Relaxed crystal structures

GeHCl3 (P63), relaxed in rev-vdW-DF2:
{"group": "P6_3", "cell": {"a": 6.916, "c": 6.18}, "sites": [["Ge", "2b", "1/3", "2/3", 0.36], ["H", "2b", "1/3", "2/3", 0.6066], ["Cl", "6c", 0.6547, 0.7494, 0.2303]]}

Cs2GeCl6 (Fm-3m), relaxed in rev-vdW-DF2:
{"group": "Fm-3m", "cell": {"a": 10.195}, "sites": [["Ge", "4a", 0, 0, 0], ["Cs", "8c", 0.25, 0.25, 0.25], ["Cl", "24e", 0.2292, 0, 0]]}

GeBr3Cl (P63mc), relaxed in rev-vdW-DF2:
{"group": "P6_3mc", "cell": {"a": 7.83, "c": 6.326}, "sites": [["Ge", "2b", "1/3", "2/3", 0.365], ["Cl", "2b", "1/3", "2/3", 0.7041], ["Br", "6c", 0.1738, 0.3476, 0.2403]]}

GeBr5Cl (C2), relaxed in rev-vdW-DF2:
{"group": "I2", "cell": {"a": 9.288, "b": 5.684, "c": 9.222, "beta": 90.15}, "sites": [["Ge", "2b", 0.5, 0.25, 0], ["Br", "4c", 0.3711, 0.0152, 0.1576], ["Br", "4c", 0.3434, 0.4849, 0.8695], ["Br", "2a", 0, 0.1838, 0], ["Cl", "2a", 0, 0.8033, 0]]}

GeBr5Cl (P1), relaxed in rev-vdW-DF2:
{"group": "P1", "cell": {"a": 7.994, "b": 5.618, "c": 6.602, "alpha": 63.65, "beta": 76.74, "gamma": 62.85}, "sites": [["Ge", "1a", 0.5, 0.25, 0.5], ["Br", "1a", 0.5864, 0.8067, 0.7972], ["Br", "1a", 0.3928, 0.2444, 0.2084], ["Br", "1a", 0.2463, 0.5981, 0.6181], ["Br", "1a", 0.7515, 0.3803, 0.3911], ["Br", "1a", 0.062, 0.1972, 0.8715], ["Cl", "1a", 0.9137, 0.902, 0.0474]]}

GeBr5Cl (P1), relaxed in r2SCAN+rVV10:
{"group": "P1", "cell": {"a": 8.059, "b": 5.566, "c": 6.638, "alpha": 63.19, "beta": 77.86, "gamma": 61.57}, "sites": [["Ge", "1a", 0.5, 0.25, 0.5], ["Br", "1a", 0.5885, 0.7935, 0.7956], ["Br", "1a", 0.4005, 0.2458, 0.2054], ["Br", "1a", 0.2526, 0.6043, 0.6048], ["Br", "1a", 0.7561, 0.3559, 0.4023], ["Cl", "1a", 0.07, 0.1402, 0.9105], ["Br", "1a", 0.9074, 0.8854, 0.0474]]}
